Relaxed structures from a DFT study of these cases:
- W on Ga's site with added H near the interface of amorphous HfO2 on amorphous InGa3Zn2O8
- W on Ga's site near the interface of amorphous HfO2 on amorphous InGa3Zn2O8

They can include metastable forms and reference structures, such as a clean host or a free molecule. Learned potentials proposed many of the starting structures, and made any amorphous part.

A periodic cell (Ga29Hf40In10O160WZn20, charge +3), relaxed in r2SCAN:
260
Lattice="11 0 0 0 11 0 0 0 25.96" pbc="T T T"
O 6.196 8.45 0.011
Ga 0.79 4.974 0.114
O 0.564 1.377 0.489
Ga 1.784 9.437 0.585
O 4.307 10.951 0.637
O 4.499 5.802 0.741
Zn 4.796 1.842 0.917
O 10.186 5.932 0.92
O 0.437 8.188 0.882
O 3.376 8.472 0.969
In 9.754 2.484 1.12
O 7.684 10.024 1.247
Zn 7.276 0.899 1.635
O 1.761 5.689 1.574
O 7.195 5.911 1.7
Zn 7.057 8.041 1.746
In 9.771 9.912 1.713
Zn 2.601 3.835 1.881
Zn 5.693 4.567 1.862
O 0.974 10.384 2.043
O 3.149 1.949 2.075
O 6.221 2.649 2.097
Ga 4.499 9.78 2.094
Ga 1.387 1.304 2.212
Ga 0.487 6.902 2.288
O 9.032 7.962 2.362
O 9.339 0.873 2.542
O 0.711 3.13 2.453
Ga 8.906 5.655 2.49
In 3.482 6.759 2.474
O 8.943 3.767 2.589
O 5.774 0.116 2.879
O 5.272 8.119 2.873
O 4.037 4.62 3.031
O 1.706 7.882 3.318
Zn 7.473 3.018 3.549
O 10.558 5.868 3.519
O 3.355 10.271 3.481
Zn 4.098 1.119 3.659
Ga 1.558 9.743 3.795
Ga 0.165 4.152 3.895
O 1.153 0.798 4.144
O 8.179 6.132 4.309
O 10.267 9.704 4.434
Ga 6.688 10.696 4.373
In 8.957 8.071 4.458
In 10.009 0.861 4.583
O 3.695 6.637 4.667
Ga 3.458 4.472 4.763
Ga 5.478 7.84 4.758
O 7.057 8.961 4.784
O 10.21 3.001 5.031
O 1.631 4.597 4.962
O 7.967 0.826 5.141
O 3.609 2.378 5.056
O 6.549 3.656 5.057
Ga 7.197 5.251 5.538
O 1.67 9.276 5.638
O 5.519 0.346 5.692
Ga 2.673 7.785 5.719
In 1.968 1.415 6.011
O 6.082 6.591 5.975
O 4.373 8.606 6.113
Zn 5.136 2.863 6.221
O 9.841 7.794 6.502
Zn 10.975 9.558 6.482
O 3.965 4.501 6.572
O 10.981 0.594 6.68
Ga 10.455 3.367 6.792
Ga 7.148 0.621 6.868
Zn 1.778 5.021 6.918
Ga 4.616 10.226 6.857
O 10.595 5.203 7.082
Zn 4.608 6.257 7.11
O 3.071 0.124 7.331
O 1.262 3.04 7.273
O 8.074 5.096 7.293
O 2.338 6.86 7.349
O 6.39 2.195 7.543
W 9.305 6.508 7.642
O 8.529 10.633 7.762
O 9.334 2.442 7.868
O 6.071 10.359 8.028
O 7.773 7.49 8.218
Ga 9.977 0.688 8.293
O 0.406 9.704 8.543
In 7.708 3.42 8.77
Ga 7.555 9.313 8.771
Ga 2.204 10.286 8.756
O 4.508 6.396 9.017
Zn 5.42 1.428 9.093
Zn 1.735 2.683 9.056
O 3.806 2.768 9.163
O 10.127 6.673 9.225
Ga 2.63 7.128 9.283
O 3.389 8.957 9.318
Ga 4.178 4.528 9.648
O 1.857 0.712 9.824
O 6.138 4.486 9.813
O 2.359 5.3 9.75
O 9.896 0.892 10.145
O 7.085 1.876 10.117
In 6.347 6.608 10.08
Ga 10.793 8.875 10.11
O 8.973 9.231 10.152
O 6.4 8.803 10.267
O 4.629 0.379 10.43
O 8.857 4.047 10.534
O 1.238 7.751 10.521
Ga 4.697 9.584 10.617
Ga 9.522 5.757 10.845
O 1.256 2.979 10.868
Ga 8.262 0.825 11.06
In 3.309 1.823 11.136
O 8.129 6.823 11.134
Zn 0.565 0.512 11.202
O 3.754 4.004 11.536
Ga 1.864 4.7 11.537
Zn 7.17 3.411 11.584
O 10.969 5.167 11.735
Ga 7.92 8.745 11.681
O 5.189 6.628 11.835
O 0.198 9.621 11.873
In 10.228 3.049 12.087
O 7.611 10.576 12.218
O 4.43 9.2 12.346
O 8.313 2.013 12.522
Ga 1.155 7.955 12.472
Ga 4.835 5.057 12.598
O 2.123 6.273 12.8
O 2.88 0.883 12.897
O 0.032 1.28 12.887
O 6.276 4.059 13.076
Zn 5.705 7.979 13.211
O 1.438 3.722 13.342
O 10.57 7.324 13.318
O 7.602 8.154 13.364
Zn 10.422 10.381 13.493
Zn 3.455 10.126 13.637
O 9.774 4.095 13.873
Hf 0.257 5.469 13.907
O 2.086 8.557 14.049
Hf 7.423 0.772 14.136
Hf 1.677 1.929 14.132
O 4.279 5.209 14.374
Zn 8.936 7.412 14.552
Hf 3.175 6.908 14.737
O 8.955 10.651 14.732
O 5.754 1.976 14.781
O 4.922 7.91 14.967
Hf 5.687 3.958 15.126
O 0.558 10.768 15.053
O 6.124 10.559 15.249
O 8.492 2.103 15.36
O 1.661 5.651 15.385
O 3.132 2.449 15.499
O 3.27 10.554 15.495
O 7.298 5.011 15.639
O 10.054 5.932 15.602
O 0.5 2.165 15.765
Hf 9.105 4.063 15.86
Hf 9.992 0.843 16.102
Hf 4.618 0.897 16.159
O 7.965 7.859 16.162
Hf 1.554 9.441 16.186
Hf 6.181 8.835 16.429
O 2.711 7.672 16.611
O 10.986 8.085 16.703
O 5.368 4.007 17.102
O 10.957 4.109 17.058
Hf 0.673 6.187 17.098
Hf 1.867 2.996 17.167
O 10.145 10.381 17.495
O 5.991 1.244 17.611
O 5.49 7.213 17.59
Hf 9.137 8.496 17.747
O 8.447 4.276 17.777
Hf 6.851 5.626 17.839
O 4.917 9.786 17.831
O 3.513 1.846 17.886
O 9.566 1.847 17.87
O 7.489 9.695 17.887
O 2.149 10.098 17.908
O 2.18 4.833 18.026
Hf 3.692 8.107 18.441
O 1.078 1.822 18.591
O 8.244 6.854 18.707
Hf 5.278 2.848 18.823
Hf 10.089 3.656 18.931
O 10.762 5.769 18.928
O 1.667 7.532 18.997
Hf 6.426 10.966 19.189
Hf 10.087 0.436 19.25
Hf 2.69 0.509 19.329
O 6.131 4.752 19.483
O 10.136 8.444 19.546
O 3.847 6.456 19.654
O 6.927 2.113 19.81
Hf 1.795 5.643 19.932
O 4.644 0.965 19.997
O 3.3 9.444 20.085
O 8.362 10.826 20.088
O 0.787 10.803 20.181
O 8.91 4.544 20.334
O 4.164 3.47 20.429
O 0.754 3.924 20.37
O 9.904 2.087 20.459
Hf 9.46 6.531 20.469
Hf 0.96 8.793 20.499
O 6.123 9.762 20.87
O 2.378 1.585 21.16
Hf 4.737 5.356 21.174
Hf 7.575 3.319 21.269
O 0.401 6.817 21.29
O 8.045 7.716 21.334
Hf 0.591 2.302 21.543
O 2.67 5.651 21.758
Hf 8.061 9.667 21.769
Hf 4.384 9.089 21.866
O 10.24 9.496 21.913
Hf 4.22 2.039 21.991
O 6.623 4.958 22.016
O 5.258 7.212 22.014
O 2.277 8.496 22.132
O 4.275 0.008 22.543
O 6.223 2.204 22.526
O 9.113 5.79 22.567
O 8.714 2.814 22.9
O 4.218 3.998 22.896
Hf 7.188 6.744 22.954
Hf 1.629 6.834 23.06
O 0.563 3.474 23.173
O 0.412 0.972 23.274
O 6.997 8.815 23.398
O 8.621 10.775 23.463
Hf 10.617 10.195 23.703
Hf 9.705 4.342 23.79
O 0.365 8.29 24.003
O 4.168 8.954 24.032
O 3.171 1.779 24.064
Hf 7.121 2.292 24.403
O 3.045 6.347 24.439
O 0.253 5.858 24.474
O 5.741 6.007 24.48
Hf 3.922 10.904 24.561
O 6.093 0.4 24.733
Hf 1.271 2.152 24.729
Hf 4.129 4.519 24.756
O 8.34 6.95 24.778
O 8.038 4.086 24.959
O 1.907 10.449 25.038
Hf 7.442 9.947 25.076
O 5.44 3.09 25.435
Hf 10.154 7.441 25.373
Hf 4.562 7.499 25.362
O 10.681 3.544 25.534
O 9.585 9.512 25.476
O 2.345 3.831 25.675
Zn 7.249 5.629 25.765
O 8.25 1.454 25.911

A periodic cell (Ga29Hf40In10O160WZn20, net moment 1 μB), relaxed in r2SCAN:
260
Lattice="11 0 0 0 11 0 0 0 25.96" pbc="T T T"
Ga 0.863 4.842 0.179
O 0.625 1.326 0.379
Ga 1.804 9.36 0.543
O 4.513 5.735 0.727
O 4.257 10.988 0.652
O 0.504 8.075 0.824
O 10.267 5.832 0.943
O 3.436 8.454 0.898
Zn 4.765 1.884 0.975
In 9.736 2.441 1.087
O 7.689 9.97 1.299
Zn 7.278 0.856 1.684
O 1.825 5.506 1.664
O 7.173 5.856 1.708
Zn 7.06 7.97 1.758
In 9.786 9.822 1.795
O 1.047 10.364 1.944
Ga 1.404 1.289 2.126
O 6.229 2.617 2.113
Zn 5.704 4.56 2.067
Ga 4.488 9.771 2.08
O 3.155 2.025 2.168
Ga 0.516 6.782 2.258
O 9.012 7.791 2.291
O 0.59 3.031 2.377
In 3.471 6.753 2.448
O 9.34 0.861 2.461
Ga 8.902 5.622 2.503
O 8.913 3.734 2.561
Zn 2.621 3.835 2.694
O 5.223 8.075 2.841
O 5.757 0.064 2.951
O 1.726 7.856 3.142
O 4.233 4.886 3.367
O 3.357 10.159 3.497
Zn 7.563 2.832 3.602
O 10.592 5.819 3.554
Zn 4.059 1.017 3.694
Ga 1.524 9.658 3.731
Ga 0.144 4.079 3.863
O 10.282 9.642 3.988
O 1.178 0.751 4.07
O 8.199 6.081 4.287
In 9.003 8.008 4.431
Ga 6.731 10.669 4.438
In 10.084 0.804 4.493
O 1.875 4.264 4.565
Ga 5.409 7.893 4.701
O 7.068 8.902 4.684
O 8.011 0.989 4.92
O 3.469 6.878 4.871
O 10.221 2.981 5.022
O 6.584 3.554 5.053
O 3.699 2.029 5.229
Ga 3.458 5.022 5.156
Ga 7.168 5.189 5.463
O 1.573 9.253 5.585
O 5.902 6.459 5.713
O 5.849 0.25 5.951
In 1.92 1.334 6.001
Ga 2.734 7.984 6.127
Zn 5.075 2.909 6.179
O 4.541 8.69 6.332
O 9.589 8.047 6.517
O 10.825 0.407 6.577
Ga 7.433 1.092 6.749
Zn 0.013 9.424 6.678
Ga 10.44 3.363 6.791
O 4.08 4.535 6.848
Ga 4.721 10.383 7.088
O 7.918 5.15 7.215
O 1.108 2.776 7.301
O 10.534 5.137 7.327
O 3.014 0.035 7.358
Zn 5.602 7.244 7.408
O 6.321 2.321 7.572
O 9.099 2.34 7.608
W 9.149 6.586 7.627
O 2.043 7.36 7.713
O 8.315 10.773 7.783
Ga 9.915 0.654 8.24
O 7.393 7.685 8.155
Zn 1.045 5.75 8.278
O 5.765 10.414 8.591
In 7.683 3.569 8.711
O 0.403 9.808 8.653
Ga 4.215 4.642 8.785
Ga 7.436 9.439 8.843
O 4.556 6.655 8.902
Ga 2.206 10.348 8.872
Zn 1.774 2.635 9.033
Zn 5.458 1.497 9.172
O 3.784 2.838 9.155
O 10.293 6.829 9.21
Ga 2.854 7.383 9.46
O 6.02 4.613 9.578
O 2.42 5.432 9.636
O 3.459 9.175 9.556
O 1.957 0.772 9.966
O 9.91 0.994 10.079
O 7.163 2.02 10.106
Ga 10.76 8.745 10.069
O 8.96 9.291 10.113
In 6.322 6.625 10.199
O 8.871 4.129 10.478
O 6.432 8.823 10.463
O 1.349 7.828 10.617
Ga 9.56 5.841 10.713
Ga 4.858 9.864 10.679
O 4.861 0.682 10.805
O 1.134 3.125 10.775
Ga 8.298 0.907 11.036
Zn 0.52 0.475 11.173
In 3.338 1.977 11.215
O 8.162 6.858 11.157
Ga 1.859 4.772 11.454
Zn 7.206 3.438 11.571
O 3.561 3.998 11.718
O 10.992 5.321 11.702
Ga 7.961 8.787 11.684
O 5.084 6.679 11.877
O 0.114 9.618 11.869
In 10.261 3.127 12.03
O 7.706 10.644 12.226
O 4.507 9.342 12.391
O 8.324 2.076 12.528
Ga 4.74 5.061 12.544
Ga 1.156 8.032 12.512
O 10.968 1.291 12.849
O 2.123 6.315 12.838
O 2.792 0.917 12.923
O 6.252 4.137 12.993
Zn 5.698 8.051 13.205
O 1.295 3.723 13.339
O 10.596 7.409 13.408
O 7.602 8.208 13.374
Zn 10.366 10.403 13.477
Zn 3.462 10.211 13.639
O 9.711 4.19 13.817
Hf 0.25 5.519 13.883
Hf 7.413 0.796 14.101
Hf 1.567 1.939 14.109
O 2.113 8.614 14.075
O 4.302 5.236 14.39
Zn 8.926 7.447 14.546
O 5.726 2.017 14.708
Hf 3.183 6.917 14.724
O 8.921 10.665 14.749
O 4.921 7.939 14.979
Hf 5.744 4.01 15.054
O 0.533 10.792 15.058
O 8.464 2.13 15.347
O 6.117 10.604 15.272
O 1.66 5.664 15.377
O 3.036 2.44 15.498
O 3.3 10.573 15.532
O 7.332 5.06 15.601
O 10.069 5.952 15.618
O 0.401 2.195 15.762
Hf 9.135 4.082 15.817
Hf 9.944 0.846 16.111
Hf 4.6 0.982 16.116
O 7.95 7.882 16.162
Hf 1.566 9.459 16.157
Hf 6.165 8.857 16.434
O 2.699 7.668 16.611
O 10.992 8.11 16.706
O 5.405 3.942 17.035
O 10.957 4.121 17.06
Hf 0.686 6.21 17.089
Hf 1.829 2.994 17.154
O 10.12 10.382 17.504
O 5.948 1.203 17.61
O 5.476 7.18 17.558
O 8.438 4.267 17.727
Hf 9.134 8.493 17.744
Hf 6.849 5.624 17.807
O 9.519 1.833 17.885
O 3.494 1.872 17.89
O 4.938 9.71 17.927
O 7.491 9.698 17.903
O 2.146 10.098 17.897
O 2.185 4.827 18.018
Hf 3.683 8.077 18.44
O 1.043 1.788 18.564
O 8.237 6.845 18.684
Hf 5.274 2.838 18.802
Hf 10.056 3.646 18.905
O 10.749 5.765 18.909
O 1.652 7.513 18.988
Hf 6.404 10.937 19.216
Hf 10.066 0.417 19.256
Hf 2.671 0.501 19.319
O 6.077 4.764 19.425
O 10.133 8.438 19.546
O 3.835 6.454 19.678
O 6.916 2.092 19.791
Hf 1.78 5.621 19.926
O 4.626 0.931 19.989
O 3.251 9.419 20.093
O 8.355 10.807 20.119
O 0.771 10.789 20.18
O 0.727 3.902 20.325
O 8.858 4.527 20.274
O 4.178 3.441 20.427
Hf 9.46 6.503 20.449
O 9.854 2.083 20.461
Hf 0.965 8.773 20.515
O 6.132 9.742 20.924
O 2.36 1.603 21.131
Hf 4.74 5.319 21.179
Hf 7.608 3.254 21.278
O 0.405 6.789 21.27
O 8.047 7.684 21.315
Hf 0.555 2.287 21.528
O 2.656 5.588 21.749
Hf 8.095 9.628 21.802
Hf 4.365 9.043 21.862
O 10.263 9.469 21.927
Hf 4.207 2.007 21.994
O 6.638 4.9 21.982
O 5.287 7.177 22.014
O 2.276 8.437 22.15
O 6.223 2.135 22.495
O 9.135 5.727 22.486
O 4.226 10.961 22.515
O 8.7 2.805 22.927
O 4.24 3.968 22.896
Hf 7.229 6.678 22.948
O 0.476 3.472 23.123
Hf 1.623 6.76 23.075
O 0.42 0.932 23.224
O 7.169 8.716 23.474
O 8.66 10.759 23.48
Hf 10.656 10.148 23.735
Hf 9.659 4.365 23.856
O 3.163 1.712 24.011
O 0.318 8.199 23.963
O 4.26 8.919 24.009
Hf 7.1 2.204 24.396
O 3.091 6.352 24.405
O 0.3 5.787 24.509
O 5.783 5.959 24.459
Hf 3.914 10.859 24.55
O 6.062 0.314 24.689
Hf 1.265 2.168 24.663
O 8.443 6.625 24.745
Hf 4.136 4.476 24.78
O 1.905 10.297 24.941
O 8.021 3.946 25.035
Hf 7.486 9.955 25.133
Hf 4.62 7.452 25.348
O 5.419 3.001 25.392
Hf 10.177 7.355 25.391
O 10.668 3.491 25.518
O 2.324 3.814 25.467
O 9.595 9.421 25.493
Zn 7.194 5.49 25.804
O 8.215 1.295 25.868
O 6.267 8.395 25.953

A periodic cell (Ga29Hf40In10O160WZn20, charge +2, net moment 1 μB), relaxed in r2SCAN:
260
Lattice="11 0 0 0 11 0 0 0 25.96" pbc="T T T"
O 6.201 8.459 0.013
Ga 0.782 4.969 0.116
O 0.57 1.386 0.459
Ga 1.773 9.427 0.571
O 4.273 10.935 0.638
O 4.489 5.787 0.72
Zn 4.813 1.813 0.939
O 10.214 5.917 0.914
O 0.401 8.205 0.946
O 3.361 8.455 0.953
In 9.747 2.486 1.109
O 7.71 10.01 1.284
O 1.776 5.684 1.567
Zn 7.313 0.891 1.677
O 7.151 5.859 1.691
Zn 7.017 8.021 1.759
In 9.771 9.862 1.821
Zn 2.594 3.826 1.886
Zn 5.684 4.532 1.863
O 1.019 10.413 2
O 3.155 1.946 2.078
O 6.253 2.623 2.092
Ga 4.459 9.77 2.109
Ga 1.392 1.306 2.19
Ga 0.517 6.879 2.311
O 8.933 7.826 2.341
O 0.703 3.126 2.425
O 9.304 0.923 2.535
Ga 8.882 5.717 2.493
In 3.498 6.736 2.473
O 8.98 3.813 2.579
O 5.748 0.093 2.874
O 5.246 8.101 2.865
O 4.043 4.595 3.02
O 1.74 7.869 3.328
Zn 7.499 3.09 3.53
O 10.554 5.886 3.532
O 3.317 10.253 3.497
Zn 4.072 1.086 3.682
Ga 1.484 9.744 3.774
Ga 0.114 4.136 3.867
O 10.257 9.68 4.033
O 1.126 0.798 4.135
O 8.15 6.102 4.321
Ga 6.67 10.669 4.368
In 8.969 8.034 4.466
In 9.998 0.827 4.575
O 3.696 6.604 4.661
O 7.05 8.931 4.742
Ga 3.447 4.43 4.751
Ga 5.481 7.81 4.757
O 1.622 4.562 4.899
O 10.194 2.976 5.024
O 6.545 3.648 5.049
O 3.583 2.355 5.057
O 7.982 0.729 5.171
Ga 7.201 5.235 5.59
Ga 2.645 7.796 5.642
O 1.554 9.236 5.609
O 5.503 0.359 5.669
In 1.912 1.417 6.012
O 6.058 6.574 5.996
O 4.332 8.641 6.027
Zn 5.127 2.849 6.205
O 9.722 7.937 6.474
O 3.942 4.471 6.559
O 10.925 0.489 6.665
Zn 10.993 9.457 6.675
Ga 10.401 3.462 6.771
Zn 1.711 5.072 6.838
Ga 4.59 10.232 6.824
Ga 7.124 0.609 6.876
O 10.686 5.275 6.983
Zn 4.541 6.243 7.083
O 3.033 0.104 7.308
O 1.209 3.019 7.257
O 8.13 5.035 7.271
O 2.384 6.883 7.316
O 6.382 2.195 7.538
W 9.323 6.533 7.674
O 8.485 10.691 7.849
O 9.344 2.472 7.865
O 6.03 10.356 8.006
Ga 9.953 0.741 8.287
O 7.696 7.515 8.274
O 0.462 9.674 8.612
In 7.704 3.441 8.754
Ga 7.545 9.312 8.769
Ga 2.238 10.305 8.793
Zn 1.73 2.747 9.039
O 4.51 6.4 9.005
Zn 5.424 1.43 9.089
O 3.808 2.79 9.161
O 10.136 6.64 9.263
Ga 2.644 7.137 9.271
O 3.409 8.962 9.336
Ga 4.193 4.552 9.642
O 2.359 5.315 9.744
O 1.865 0.745 9.829
O 6.151 4.504 9.817
In 6.395 6.644 9.993
O 7.087 1.89 10.117
Ga 10.801 8.85 10.149
O 9.908 0.922 10.152
O 8.996 9.235 10.187
O 6.413 8.85 10.301
O 4.619 0.39 10.426
O 8.867 4.043 10.547
O 1.262 7.748 10.549
Ga 4.708 9.597 10.634
O 1.265 3.01 10.866
Ga 9.512 5.76 10.858
Ga 8.265 0.833 11.052
In 3.311 1.855 11.12
Zn 0.568 0.52 11.197
O 8.12 6.819 11.182
O 3.766 4.039 11.53
Ga 1.874 4.736 11.529
Zn 7.183 3.422 11.578
Ga 7.92 8.749 11.687
O 10.973 5.184 11.752
O 5.237 6.651 11.793
O 0.233 9.639 11.891
In 10.245 3.051 12.073
O 7.61 10.597 12.227
O 4.418 9.208 12.36
O 8.335 2.018 12.523
Ga 1.18 7.975 12.487
Ga 4.878 5.089 12.565
O 2.135 6.297 12.812
O 2.938 0.931 12.909
O 0.083 1.298 12.903
O 6.276 4.047 13.079
Zn 5.708 7.978 13.198
O 1.474 3.76 13.344
O 10.59 7.35 13.341
O 7.602 8.193 13.386
Zn 10.434 10.394 13.492
Zn 3.467 10.155 13.646
O 9.804 4.087 13.878
Hf 0.263 5.485 13.907
Hf 7.44 0.775 14.125
Hf 1.732 1.982 14.122
O 2.105 8.573 14.07
O 4.29 5.233 14.342
Zn 8.951 7.45 14.549
Hf 3.185 6.915 14.736
O 8.96 10.654 14.732
O 5.78 1.977 14.783
O 4.932 7.92 14.966
Hf 5.651 3.953 15.12
O 0.526 10.712 15.077
O 6.132 10.564 15.26
O 8.525 2.106 15.356
O 1.669 5.66 15.386
O 3.194 2.514 15.498
O 3.259 10.598 15.499
O 7.274 5.003 15.635
O 10.052 5.94 15.601
O 0.576 2.114 15.778
Hf 9.089 4.077 15.842
Hf 10.012 0.839 16.101
Hf 4.642 0.905 16.16
O 7.975 7.865 16.166
Hf 1.567 9.431 16.188
Hf 6.186 8.834 16.43
O 2.727 7.67 16.62
O 10.994 8.083 16.723
O 10.96 4.093 17.036
O 5.369 3.999 17.11
Hf 0.668 6.178 17.094
Hf 1.888 2.996 17.173
O 10.119 10.38 17.506
O 6.002 1.236 17.623
O 5.495 7.205 17.589
O 8.45 4.274 17.768
Hf 6.846 5.616 17.84
Hf 9.138 8.492 17.758
O 4.917 9.776 17.836
O 3.521 1.836 17.883
O 9.583 1.844 17.871
O 7.483 9.681 17.91
O 2.149 10.099 17.915
O 2.177 4.837 18.027
Hf 3.696 8.103 18.447
O 1.093 1.83 18.604
O 8.241 6.846 18.71
Hf 5.284 2.84 18.831
Hf 10.094 3.653 18.92
O 10.76 5.766 18.921
O 1.671 7.535 19.011
Hf 6.431 10.958 19.208
Hf 10.085 0.434 19.256
Hf 2.691 0.507 19.332
O 6.136 4.741 19.488
O 10.134 8.441 19.559
O 3.852 6.448 19.657
O 6.933 2.105 19.816
Hf 1.795 5.645 19.936
O 4.645 0.961 19.999
O 3.304 9.443 20.091
O 8.368 10.823 20.105
O 0.783 10.8 20.186
O 8.909 4.538 20.321
O 4.167 3.467 20.435
O 0.753 3.927 20.365
O 9.902 2.089 20.456
Hf 9.456 6.526 20.47
Hf 0.957 8.792 20.513
O 6.131 9.767 20.897
O 2.378 1.587 21.162
Hf 4.736 5.354 21.186
Hf 7.578 3.32 21.271
O 0.399 6.81 21.292
O 8.048 7.719 21.337
Hf 0.588 2.302 21.54
O 2.671 5.651 21.76
Hf 8.078 9.668 21.796
Hf 4.382 9.088 21.87
O 10.253 9.485 21.945
Hf 4.217 2.04 22.003
O 6.623 4.956 22.019
O 5.265 7.216 22.014
O 2.271 8.493 22.14
O 4.266 0.006 22.543
O 6.221 2.197 22.524
O 9.108 5.783 22.548
O 8.713 2.817 22.895
O 4.22 4 22.903
Hf 7.196 6.744 22.96
Hf 1.623 6.828 23.071
O 0.552 3.485 23.159
O 0.409 0.975 23.268
O 7.042 8.808 23.43
O 8.635 10.786 23.481
Hf 10.636 10.191 23.738
Hf 9.695 4.35 23.794
O 0.379 8.282 24.039
O 4.179 8.951 24.028
O 3.168 1.775 24.06
Hf 7.116 2.277 24.406
O 3.05 6.352 24.431
O 0.25 5.855 24.47
O 5.746 6.009 24.475
Hf 3.912 10.899 24.563
O 6.078 0.392 24.739
Hf 1.264 2.167 24.715
Hf 4.13 4.518 24.77
O 8.361 6.894 24.777
O 8.033 4.063 24.964
O 1.888 10.419 25.006
Hf 7.462 9.967 25.112
O 5.434 3.079 25.441
Hf 10.15 7.437 25.403
Hf 4.569 7.5 25.364
O 10.672 3.542 25.521
O 9.586 9.498 25.493
O 2.338 3.836 25.663
Zn 7.238 5.604 25.767
O 8.245 1.419 25.893
